Relaxed surfaces of V5Fe2Mn4 (I4/mmm)

Miller indices refer to the conventional cell with roughly a = 3.0 Å, c = 32.3 Å. A slab's termination, or an adsorbate's site, needn't be the most stable one. Unless it was free, the lattice is the bulk crystal's, which may come from another functional.

A (001) slab (2 Fe, 4 Mn and 5 V atoms, net moment 5.9 μB), relaxed in r2SCAN:
11
Lattice="2.969 0 0 0 2.969 0 0 0 29.2718" pbc="T T F"
Fe 0 0 7.271
V 1.485 1.485 8.588
Mn 0 0 10.198
V 1.485 1.485 11.635
Mn 0 0 13.152
V 1.485 1.485 14.636
Mn 0 0 16.12
V 1.485 1.485 17.636
Mn 0 0 19.074
V 1.485 1.485 20.684
Fe 0 0 22.001

A (110) slab (10 Fe, 20 Mn and 25 V atoms, net moment 27.3 μB), relaxed in r2SCAN:
55
Lattice="4.1988 0 0 -2.0994 16.1533 0 0 0 22.9577" pbc="T T F"
V 0 0 7.131
V 0 2.997 7.152
V 0 6.028 7.245
V 2.099 10.125 7.245
V 2.099 13.156 7.152
Mn 2.099 1.491 7.337
Mn 2.099 4.465 7.328
Mn 0 11.688 7.328
Mn 0 14.663 7.337
Fe 2.099 7.343 7.434
Fe 0 8.81 7.434
Mn 0 1.483 9.343
Mn 2.099 14.671 9.343
V 2.099 0 9.36
V 2.099 2.984 9.366
Mn 0 4.437 9.356
V 2.099 5.963 9.394
Fe 0 7.349 9.402
Fe 2.099 8.804 9.402
V 0 10.191 9.394
Mn 2.099 11.716 9.356
V 0 13.169 9.366
V 0 0 11.479
Mn 2.099 1.48 11.479
V 0 2.977 11.479
Mn 2.099 4.429 11.479
V 0 5.954 11.479
Fe 2.099 7.356 11.479
Fe 0 8.798 11.479
V 2.099 10.199 11.479
Mn 0 11.725 11.479
V 2.099 13.176 11.479
Mn 0 14.673 11.479
V 2.099 0 13.598
Mn 0 1.483 13.615
V 2.099 2.984 13.592
Mn 0 4.437 13.602
V 2.099 5.963 13.564
Fe 0 7.349 13.556
Fe 2.099 8.804 13.556
V 0 10.191 13.564
Mn 2.099 11.716 13.602
V 0 13.169 13.592
Mn 2.099 14.671 13.615
Fe 2.099 7.343 15.524
Fe 0 8.81 15.524
Mn 2.099 1.491 15.62
Mn 2.099 4.465 15.63
Mn 0 11.688 15.63
Mn 0 14.663 15.62
V 0 6.028 15.712
V 2.099 10.125 15.712
V 0 0 15.826
V 0 2.997 15.806
V 2.099 13.156 15.806

A (1 0 11) slab (10 Fe, 20 Mn and 25 V atoms, net moment 26.8 μB), relaxed in r2SCAN:
55
Lattice="2.969 0 0 -1.4845 22.9692 0 0 0 23.0462" pbc="T T F"
V 1.485 10.279 7.191
V 1.485 14.503 7.173
V 1.485 18.764 7.207
V 1.485 5.988 7.318
Mn 0 16.626 7.344
V 0 0.042 7.424
Mn 0 8.149 7.382
Mn 0 12.388 7.374
Mn 0 20.879 7.401
Fe 1.485 2.003 7.503
Fe 0 3.97 7.519
V 1.485 8.185 9.42
Mn 0 10.295 9.393
V 1.485 12.401 9.398
Mn 0 14.508 9.362
V 1.485 16.626 9.38
Mn 0 18.723 9.361
Fe 0 1.943 9.531
V 1.485 3.97 9.475
Mn 0 6.087 9.453
V 1.485 20.852 9.47
Fe 0 22.877 9.459
V 1.485 1.873 11.543
Mn 0 8.199 11.534
V 1.485 10.305 11.523
Mn 0 12.41 11.513
V 1.485 14.522 11.493
Mn 0 16.612 11.456
V 1.485 18.736 11.503
Fe 0 20.764 11.5
Fe 1.485 22.814 11.546
Mn 0 3.997 11.59
V 1.485 6.087 11.553
Fe 0 18.666 13.516
V 1.485 8.208 13.649
V 1.485 12.424 13.627
Mn 0 14.522 13.593
V 1.485 16.639 13.571
Fe 1.485 20.702 13.588
V 0 22.727 13.576
Mn 0 1.886 13.686
V 1.485 3.983 13.666
Mn 0 6.101 13.684
Mn 0 10.315 13.653
Fe 0 16.639 15.527
Fe 1.485 18.606 15.543
V 0 20.567 15.622
Mn 1.485 22.7 15.645
Mn 0 3.983 15.702
Mn 0 8.221 15.672
Mn 0 12.46 15.664
V 1.485 14.621 15.728
V 1.485 1.845 15.839
V 1.485 6.106 15.873
V 1.485 10.33 15.855

A (101) slab (8 Fe, 16 Mn and 20 V atoms, net moment 19.3 μB), relaxed in r2SCAN with the first 16 atoms held:
44
Lattice="2.969 0 0 -1.4845 16.2214 0 0 0 26.1273" pbc="T T F"
V 0 2.428 11.056
V 0 5.4 11.329
Fe 0 8.217 11.588
Mn 0 11.119 11.855
Mn 0 14.065 12.125
Mn 1.485 0.798 12.397
Mn 1.485 3.744 12.668
Fe 1.485 6.646 12.934
V 1.485 9.463 13.193
V 1.485 12.435 13.466
V 1.485 15.406 13.739
V 0 2.156 14.012
V 0 5.128 14.286
Fe 0 7.945 14.544
Mn 0 10.847 14.811
Mn 0 13.793 15.082
V 1.485 9.95 7.367
V 1.485 12.959 7.584
V 1.485 15.934 7.847
V 0 2.716 8.107
V 0 5.803 8.404
Fe 0 8.435 8.695
Mn 0 11.383 8.878
Mn 0 14.339 9.144
Mn 1.485 1.079 9.408
Mn 1.485 4.032 9.662
Fe 1.485 6.904 10.026
V 1.485 9.732 10.252
V 1.485 12.707 10.513
V 1.485 15.681 10.78
Mn 1.485 0.528 15.373
Mn 1.485 3.47 15.614
Fe 1.485 6.376 15.86
V 1.485 9.194 16.157
V 1.485 12.152 16.472
V 1.485 15.134 16.747
V 0 1.904 17.025
V 0 4.873 17.244
Fe 0 7.682 17.454
Mn 0 10.555 17.847
Mn 0 13.514 18.111
Mn 1.485 0.259 18.387
Mn 1.485 3.219 18.664
Fe 1.485 6.122 18.705

A (112) slab (10 Fe, 20 Mn and 25 V atoms, net moment 27.6 μB), relaxed in r2SCAN with the first 21 atoms held:
55
Lattice="4.1988 0 0 0 16.2892 0 0 0 24.7907" pbc="T T F"
V 2.099 15.477 10.496
Mn 0 0.659 10.687
V 2.099 2.147 10.88
Mn 0 3.593 11.068
V 2.099 5.107 11.265
Fe 0 6.483 11.444
Fe 2.099 7.912 11.63
V 0 9.288 11.808
Mn 2.099 10.802 12.005
V 0 12.248 12.193
Mn 2.099 13.736 12.386
V 0 15.207 12.578
Mn 2.099 0.389 12.769
V 0 1.876 12.962
Mn 2.099 3.323 13.15
V 0 4.836 13.347
Fe 2.099 6.212 13.526
Fe 0 7.642 13.711
V 2.099 9.018 13.89
Mn 0 10.531 14.087
V 2.099 11.978 14.275
Fe 0 7.054 7.491
Fe 2.099 8.475 7.617
V 0 9.795 7.622
Mn 2.099 11.323 7.887
V 0 12.791 7.905
Mn 2.099 14.261 8.291
V 0 15.764 8.289
Mn 2.099 0.932 8.689
V 0 2.434 8.701
Mn 2.099 3.89 9.008
V 0 5.375 9.221
Fe 2.099 6.715 9.292
Fe 0 8.184 9.569
V 2.099 9.554 9.734
Mn 0 11.081 9.908
V 2.099 12.515 10.102
Mn 0 14.011 10.277
Mn 0 13.46 14.504
V 2.099 14.942 14.68
Mn 0 0.12 14.891
V 2.099 1.625 15.059
Mn 0 3.071 15.273
V 2.099 4.63 15.44
Fe 0 5.931 15.493
Fe 2.099 7.358 15.707
V 0 8.663 16
Mn 2.099 10.231 16.114
V 0 11.676 16.469
Mn 2.099 13.196 16.487
V 0 14.648 16.892
Mn 2.099 16.168 16.879
Mn 2.099 2.832 17.241
V 0 1.352 17.251
V 0 4.405 17.433

A (107) slab (10 Fe, 20 Mn and 25 V atoms, net moment 24.7 μB), relaxed in r2SCAN:
55
Lattice="2.969 0 0 -1.4845 19.2072 0 0 0 26.8575" pbc="T T F"
Mn 0 9.822 7.248
V 1.485 18.568 7.534
V 1.485 7.638 7.747
Mn 0 16.522 7.992
V 1.485 14.379 8.254
Fe 0 5.695 8.361
Fe 1.485 3.769 8.829
Mn 0 12.317 8.877
V 0 1.836 9.139
V 1.485 10.252 9.289
Mn 0 18.963 9.558
Mn 0 8.208 9.79
V 1.485 16.906 10
V 1.485 6.139 10.284
Mn 0 14.825 10.384
Fe 0 4.178 10.791
V 1.485 12.783 10.889
Fe 1.485 2.169 11.157
Mn 0 10.709 11.374
V 0 0.208 11.632
V 1.485 8.654 11.85
Mn 0 17.329 12.03
Mn 0 6.629 12.351
V 1.485 15.292 12.482
V 1.485 4.544 12.766
Mn 0 13.225 12.942
Fe 0 2.571 13.216
V 1.485 11.176 13.429
Fe 1.485 0.573 13.642
Mn 0 9.126 13.915
V 1.485 17.807 14.091
V 1.485 7.059 14.375
Mn 0 15.722 14.506
Mn 0 5.022 14.827
V 1.485 13.698 15.008
V 1.485 2.936 15.225
Mn 0 11.642 15.483
Fe 0 0.975 15.701
V 1.485 9.568 15.969
Fe 0 18.173 16.067
Mn 0 7.527 16.474
V 1.485 16.212 16.574
V 1.485 5.445 16.858
Mn 0 14.143 17.067
Mn 0 3.389 17.299
V 1.485 12.099 17.569
V 1.485 1.308 17.718
Mn 0 10.034 17.98
Fe 1.485 18.582 18.028
Fe 0 16.657 18.497
V 1.485 7.972 18.603
Mn 0 5.829 18.865
V 1.485 14.713 19.11
V 1.485 3.783 19.324
Mn 0 12.53 19.609

A (103) slab (16 Fe, 32 Mn and 40 V atoms, net moment 39.6 μB), relaxed in r2SCAN:
88
Lattice="2.969 0 0 0 33.512 0 0 0 26.0089" pbc="T T F"
V 0 0.052 7.265
Mn 0 12.128 7.455
Mn 1.485 28.913 7.472
Fe 1.485 7.559 7.993
Fe 0 24.329 8
V 0 2.921 8.13
V 1.485 19.708 8.053
Mn 0 14.999 8.233
Mn 1.485 31.746 8.321
V 1.485 10.154 8.539
V 0 26.926 8.544
V 0 5.753 8.852
V 1.485 22.522 8.857
Mn 1.485 1.069 9.071
Mn 0 17.841 9.08
V 1.485 13.11 9.274
V 0 29.868 9.309
Fe 0 8.475 9.695
Fe 1.485 25.243 9.7
Mn 1.485 3.887 9.892
Mn 0 20.658 9.868
V 1.485 15.99 10.091
V 0 32.744 10.14
Mn 0 11.283 10.358
Mn 1.485 28.043 10.382
Fe 1.485 6.678 10.677
Fe 0 23.443 10.678
V 0 2.083 10.946
V 1.485 18.853 10.917
Mn 0 14.14 11.149
Mn 1.485 30.898 11.177
V 1.485 9.426 11.443
V 0 26.187 11.452
V 0 4.954 11.725
V 1.485 21.714 11.72
Mn 0 16.997 11.95
Mn 1.485 0.247 11.968
V 1.485 12.306 12.19
V 0 29.063 12.214
Fe 0 7.689 12.483
Fe 1.485 24.447 12.489
Mn 0 19.847 12.731
Mn 1.485 3.09 12.753
V 1.485 15.174 12.992
V 0 31.937 13.016
Mn 0 10.51 13.256
Mn 1.485 27.264 13.278
Fe 1.485 5.91 13.526
Fe 0 22.664 13.52
V 0 1.294 13.819
V 1.485 18.048 13.795
Mn 0 13.353 14.041
Mn 1.485 30.114 14.059
V 1.485 8.646 14.284
V 0 25.397 14.289
V 0 4.173 14.566
V 1.485 20.924 14.556
Mn 0 16.213 14.831
Mn 1.485 32.972 14.86
V 1.485 11.516 15.063
V 0 28.259 15.092
Fe 0 6.921 15.331
Fe 1.485 23.668 15.331
Mn 0 19.069 15.626
Mn 1.485 2.317 15.651
V 1.485 14.367 15.869
V 0 31.121 15.918
Mn 0 9.713 16.117
Mn 1.485 26.454 16.14
Fe 1.485 5.125 16.314
Fe 0 21.869 16.309
V 0 0.489 16.735
V 1.485 17.244 16.7
Mn 0 12.531 16.938
Mn 1.485 29.271 16.929
V 1.485 7.847 17.157
V 0 24.59 17.152
V 0 3.445 17.469
V 1.485 20.186 17.465
Mn 0 15.366 17.688
Mn 1.485 32.112 17.776
V 1.485 10.678 17.879
Fe 0 6.041 18.016
Fe 1.485 22.783 18.009
V 0 27.403 17.956
Mn 0 18.198 18.537
Mn 1.485 1.471 18.554
V 1.485 13.548 18.744

A (105) slab (8 Fe, 16 Mn and 20 V atoms, net moment 21.3 μB), relaxed in r2SCAN with the first 16 atoms held:
44
Lattice="2.969 0 0 -1.4845 17.7771 0 0 0 25.1054" pbc="T T F"
Fe 1.485 4.825 10.725
Mn 0 16.026 10.971
Mn 0 9.402 11.194
V 0 2.944 11.494
V 1.485 14.058 11.7
V 1.485 7.395 11.906
Mn 1.485 0.937 12.206
Mn 0 12.09 12.43
Fe 0 5.515 12.676
V 1.485 16.769 12.946
V 1.485 10.107 13.152
Fe 1.485 3.585 13.423
Mn 0 14.786 13.669
Mn 0 8.162 13.892
V 0 1.704 14.192
V 1.485 12.818 14.398
Fe 0 7.957 7.449
V 0 1.531 7.564
V 1.485 12.641 7.739
Fe 1.485 6.082 8.148
Mn 0 17.335 8.319
Mn 0 10.674 8.463
V 0 4.187 8.787
V 1.485 15.275 8.943
V 1.485 8.643 9.226
Mn 1.485 2.198 9.512
Mn 0 13.323 9.72
Fe 0 6.752 10.026
V 0 0.238 10.248
V 1.485 11.349 10.44
V 1.485 6.148 14.606
Mn 0 17.492 14.939
Mn 0 10.853 15.177
Fe 0 4.292 15.301
V 1.485 15.525 15.68
V 1.485 8.848 15.892
Fe 1.485 2.427 16.076
Mn 0 13.541 16.332
Mn 0 6.826 16.635
V 0 0.53 16.905
V 1.485 4.638 17.236
V 1.485 11.606 17.223
Mn 0 16.199 17.655
Mn 0 9.498 17.84

A (114) slab (12 Fe, 24 Mn and 30 V atoms, net moment 31.6 μB), relaxed in r2SCAN:
66
Lattice="4.1988 0 0 2.0994 16.6901 0 0 0 26.5482" pbc="T T F"
Mn 2.099 3.374 7.275
V 4.199 12.066 7.476
V 4.199 4.907 7.679
Mn 2.099 13.596 7.885
V 4.199 15.074 8.048
Fe 2.099 6.113 8.164
Fe 4.199 7.514 8.552
Mn 2.099 16.504 8.555
V 2.099 8.835 8.718
V 2.099 1.283 8.825
Mn 4.199 2.731 9.213
Mn 4.199 10.281 9.245
V 2.099 11.634 9.469
V 2.099 4.214 9.678
Mn 4.199 13.111 9.814
Fe 4.199 5.554 10.068
V 2.099 14.549 10.192
Fe 2.099 6.96 10.456
Mn 4.199 15.988 10.534
V 4.199 8.293 10.812
V 4.199 0.77 10.919
Mn 2.099 9.753 11.187
Mn 2.099 2.176 11.282
V 4.199 11.164 11.553
V 4.199 3.659 11.692
Mn 2.099 12.611 11.896
Fe 2.099 5.011 12.075
V 4.199 14.045 12.246
Fe 4.199 6.409 12.475
Mn 2.099 15.473 12.6
V 2.099 7.757 12.834
V 2.099 0.24 12.963
Mn 4.199 9.233 13.229
Mn 4.199 1.647 13.319
V 2.099 10.641 13.585
V 2.099 3.123 13.714
Mn 4.199 12.097 13.948
Fe 4.199 4.472 14.073
V 2.099 13.525 14.302
Fe 2.099 5.869 14.473
Mn 4.199 14.96 14.652
V 4.199 7.221 14.856
V 2.099 16.406 14.995
Mn 2.099 8.705 15.267
Mn 2.099 1.128 15.361
V 4.199 10.11 15.629
V 4.199 2.588 15.737
Mn 2.099 11.582 16.014
Fe 2.099 3.92 16.092
V 4.199 13.022 16.356
Fe 4.199 5.326 16.48
Mn 2.099 14.459 16.734
V 2.099 6.667 16.87
V 4.199 15.936 17.079
Mn 4.199 0.599 17.303
Mn 4.199 8.149 17.336
V 2.099 9.597 17.723
V 2.099 2.045 17.83
Fe 4.199 3.366 17.997
Mn 4.199 11.066 17.993
Fe 2.099 4.767 18.385
V 2.099 12.497 18.501
Mn 4.199 13.974 18.663
V 4.199 5.974 18.87
V 2.099 15.505 19.072
Mn 2.099 7.507 19.273

A (100) slab (14 Fe, 28 Mn and 35 V atoms, net moment 33.9 μB), relaxed in r2SCAN:
77
Lattice="2.969 0 0 0 32.3067 0 0 0 23.4671" pbc="T T F"
Mn 0 11.657 7.205
Mn 0 14.651 7.203
Mn 0 17.655 7.203
Mn 0 20.65 7.205
V 0 0 7.309
V 0 2.979 7.302
V 0 5.972 7.325
V 0 26.335 7.325
V 0 29.328 7.302
Fe 0 8.663 7.438
Fe 0 23.644 7.438
Mn 1.485 1.47 8.741
Mn 1.485 4.406 8.744
V 1.485 13.137 8.697
V 1.485 16.153 8.696
V 1.485 19.17 8.697
Mn 1.485 27.9 8.744
Mn 1.485 30.836 8.741
Fe 1.485 7.29 8.813
V 1.485 10.127 8.751
V 1.485 22.18 8.751
Fe 1.485 25.017 8.813
Mn 0 11.693 10.241
Mn 0 14.661 10.224
Mn 0 17.645 10.224
Mn 0 20.614 10.241
V 0 0 10.252
V 0 2.954 10.251
V 0 5.914 10.271
Fe 0 8.753 10.282
Fe 0 23.554 10.282
V 0 26.393 10.271
V 0 29.353 10.251
Mn 1.485 1.467 11.734
Mn 1.485 4.397 11.734
Fe 1.485 7.304 11.734
V 1.485 10.167 11.734
V 1.485 13.162 11.734
V 1.485 16.153 11.734
V 1.485 19.145 11.734
V 1.485 22.14 11.734
Fe 1.485 25.003 11.734
Mn 1.485 27.91 11.734
Mn 1.485 30.84 11.734
V 0 0 13.215
V 0 2.954 13.216
V 0 5.914 13.196
Fe 0 8.753 13.185
Mn 0 11.693 13.226
Mn 0 14.661 13.243
Mn 0 17.645 13.243
Mn 0 20.614 13.226
Fe 0 23.554 13.185
V 0 26.393 13.196
V 0 29.353 13.216
Mn 1.485 1.47 14.726
Mn 1.485 4.406 14.723
Fe 1.485 7.29 14.654
V 1.485 10.127 14.716
V 1.485 22.18 14.716
Fe 1.485 25.017 14.654
Mn 1.485 27.9 14.723
Mn 1.485 30.836 14.726
V 1.485 13.137 14.77
V 1.485 16.153 14.771
V 1.485 19.17 14.77
Fe 0 8.663 16.029
Fe 0 23.644 16.029
V 0 5.972 16.142
V 0 26.335 16.142
V 0 0 16.158
V 0 2.979 16.165
V 0 29.328 16.165
Mn 0 11.657 16.262
Mn 0 14.651 16.264
Mn 0 17.655 16.264
Mn 0 20.65 16.262

A (116) slab (12 Fe, 24 Mn and 30 V atoms, net moment 31.9 μB), relaxed in r2SCAN with the first 24 atoms held:
66
Lattice="4.1988 0 0 0 17.3378 0 0 0 26.1187" pbc="T T F"
Mn 2.099 14.144 11.015
Fe 0 3.04 11.192
V 2.099 9.22 11.348
V 0 15.542 11.56
Fe 2.099 4.383 11.716
Mn 0 10.617 11.893
Mn 2.099 16.901 12.089
V 0 5.676 12.22
V 2.099 11.999 12.432
V 0 0.985 12.644
Mn 2.099 7.098 12.774
Mn 0 13.381 12.971
Fe 2.099 2.278 13.148
V 0 8.457 13.304
V 2.099 14.779 13.516
Fe 0 3.621 13.672
Mn 2.099 9.854 13.849
Mn 0 16.138 14.045
V 2.099 4.913 14.176
V 0 11.237 14.388
V 2.099 0.222 14.6
Mn 0 6.335 14.73
Mn 2.099 12.619 14.927
Fe 0 1.515 15.104
V 2.099 10.654 7.43
Fe 0 4.576 7.512
V 0 16.944 7.674
Fe 2.099 5.937 7.954
Mn 0 12.153 8.03
Mn 2.099 1.11 8.2
V 0 7.244 8.274
V 2.099 13.609 8.407
V 0 2.489 8.754
Mn 2.099 8.629 8.947
Fe 2.099 3.789 9.146
Mn 0 14.904 9.157
V 0 9.956 9.338
V 2.099 16.304 9.572
Fe 0 5.151 9.775
Mn 2.099 11.388 9.88
Mn 0 0.305 10.109
V 2.099 6.441 10.267
V 0 12.757 10.461
V 2.099 1.742 10.694
Mn 0 7.863 10.816
V 2.099 7.68 15.264
V 0 14.028 15.483
Fe 2.099 2.871 15.616
Mn 0 9.087 15.828
Mn 2.099 15.385 16.027
V 0 4.133 16.136
V 2.099 10.464 16.371
V 0 16.848 16.574
Mn 2.099 5.542 16.77
Fe 2.099 0.76 16.937
Mn 0 11.856 16.901
V 0 6.917 17.247
Fe 0 2.061 17.503
V 2.099 13.285 17.523
Mn 2.099 8.275 17.748
Mn 0 14.693 17.908
V 2.099 3.226 18.064
V 0 9.605 18.369
V 2.099 16.182 18.457
Mn 0 4.74 18.607
Mn 2.099 11.005 18.794

A (118) slab (12 Fe, 24 Mn and 30 V atoms, net moment 31.7 μB), relaxed in r2SCAN:
66
Lattice="4.1988 0 0 2.0994 18.2058 0 0 0 25.6542" pbc="T T F"
V 2.099 4.961 7.351
Mn 2.099 10.236 7.52
V 2.099 14.899 7.688
Mn 4.199 6.394 8.032
Fe 4.199 1.72 8.051
V 4.199 11.628 8.086
Mn 4.199 16.357 8.374
V 2.099 7.786 8.524
Fe 2.099 2.953 8.686
Mn 2.099 12.775 8.966
V 2.099 17.677 9.058
V 4.199 4.135 9.165
Mn 4.199 9.162 9.283
V 4.199 14.104 9.531
Fe 2.099 0.696 9.599
Mn 2.099 5.534 9.827
V 2.099 10.478 9.988
Mn 2.099 15.365 10.191
Fe 4.199 1.97 10.409
V 4.199 6.832 10.495
Mn 4.199 11.78 10.693
V 4.199 16.722 10.925
V 2.099 3.215 11.05
Mn 2.099 8.17 11.17
V 2.099 13.114 11.422
Fe 2.099 17.949 11.555
Mn 4.199 4.58 11.719
V 4.199 9.485 11.871
Mn 4.199 14.406 12.069
Fe 2.099 1.015 12.237
V 2.099 5.878 12.384
Mn 2.099 10.799 12.575
V 2.099 15.76 12.769
V 4.199 2.253 12.885
Mn 4.199 7.214 13.079
V 4.199 12.134 13.27
Fe 4.199 16.998 13.418
Mn 2.099 3.606 13.585
V 2.099 8.527 13.783
Mn 2.099 13.432 13.936
Fe 4.199 0.064 14.099
V 4.199 4.898 14.232
Mn 4.199 9.842 14.484
V 4.199 14.797 14.604
V 2.099 1.291 14.73
Mn 2.099 6.232 14.961
V 2.099 11.18 15.159
Fe 2.099 16.042 15.245
Mn 4.199 2.648 15.463
V 4.199 7.535 15.666
Mn 4.199 12.478 15.828
V 2.099 3.909 16.123
Fe 4.199 17.316 16.055
Mn 2.099 8.85 16.371
V 2.099 13.878 16.489
V 4.199 0.336 16.596
Mn 4.199 5.238 16.688
Fe 4.199 15.059 16.968
V 4.199 10.226 17.13
Mn 2.099 1.656 17.28
V 2.099 6.384 17.568
Mn 2.099 11.618 17.623
Fe 2.099 16.292 17.604
V 4.199 3.113 17.966
Mn 4.199 7.776 18.134
V 4.199 13.052 18.303

A (102) slab (14 Fe, 28 Mn and 35 V atoms, net moment 35.8 μB), relaxed in r2SCAN with the first 29 atoms held:
77
Lattice="2.969 0 0 0 32.8479 0 0 0 24.6501" pbc="T T F"
Mn 0 17.346 10.468
V 1.485 9.749 10.581
V 0 2.398 10.739
Mn 1.485 27.674 10.857
Mn 0 20.256 11.003
V 1.485 12.684 11.121
V 0 5.333 11.279
Mn 1.485 30.584 11.392
Fe 0 23.122 11.53
V 1.485 15.619 11.66
Fe 0 8.116 11.79
Mn 1.485 0.654 11.928
V 0 25.904 12.041
V 1.485 18.553 12.199
Mn 0 10.982 12.317
Mn 1.485 3.564 12.463
V 0 28.84 12.581
V 1.485 21.489 12.739
Mn 0 13.891 12.852
Fe 1.485 6.43 12.99
V 0 31.774 13.12
Fe 1.485 24.271 13.25
Mn 0 16.81 13.388
V 1.485 9.212 13.501
V 0 1.861 13.66
Mn 1.485 27.137 13.777
Mn 0 19.719 13.923
V 1.485 12.148 14.041
V 0 4.797 14.199
V 0 0.074 7.264
Mn 0 17.955 7.528
Fe 1.485 25.339 7.543
V 1.485 10.196 7.728
V 0 2.954 7.85
Mn 1.485 28.245 7.867
Mn 0 20.857 8.025
V 1.485 13.209 8.244
V 0 6.004 8.401
Mn 1.485 31.163 8.451
Fe 0 23.671 8.643
V 1.485 16.098 8.686
Fe 0 8.59 8.923
Mn 1.485 1.223 8.981
V 0 26.443 9.115
V 1.485 19.106 9.236
Mn 0 11.507 9.366
Mn 1.485 4.132 9.506
V 0 29.388 9.618
V 1.485 22.036 9.817
Mn 0 14.407 9.923
Fe 1.485 6.951 10.119
V 0 32.333 10.19
Fe 1.485 24.812 10.36
Fe 0 22.585 14.417
Mn 1.485 30.062 14.354
V 1.485 15.067 14.616
Fe 0 7.59 14.653
Mn 1.485 0.143 14.855
V 0 25.361 14.962
V 1.485 18.013 15.172
Mn 0 10.406 15.276
Mn 1.485 3.044 15.416
V 0 28.287 15.552
V 1.485 20.96 15.663
Mn 0 13.317 15.79
Fe 1.485 5.96 15.867
Fe 1.485 23.73 16.134
V 0 31.301 16.108
V 1.485 8.516 16.36
Mn 0 16.237 16.377
V 0 1.34 16.535
Mn 1.485 26.535 16.761
Mn 0 19.172 16.914
V 1.485 11.512 16.968
V 0 4.348 17.058
Fe 0 22.069 17.235
Mn 1.485 29.432 17.267
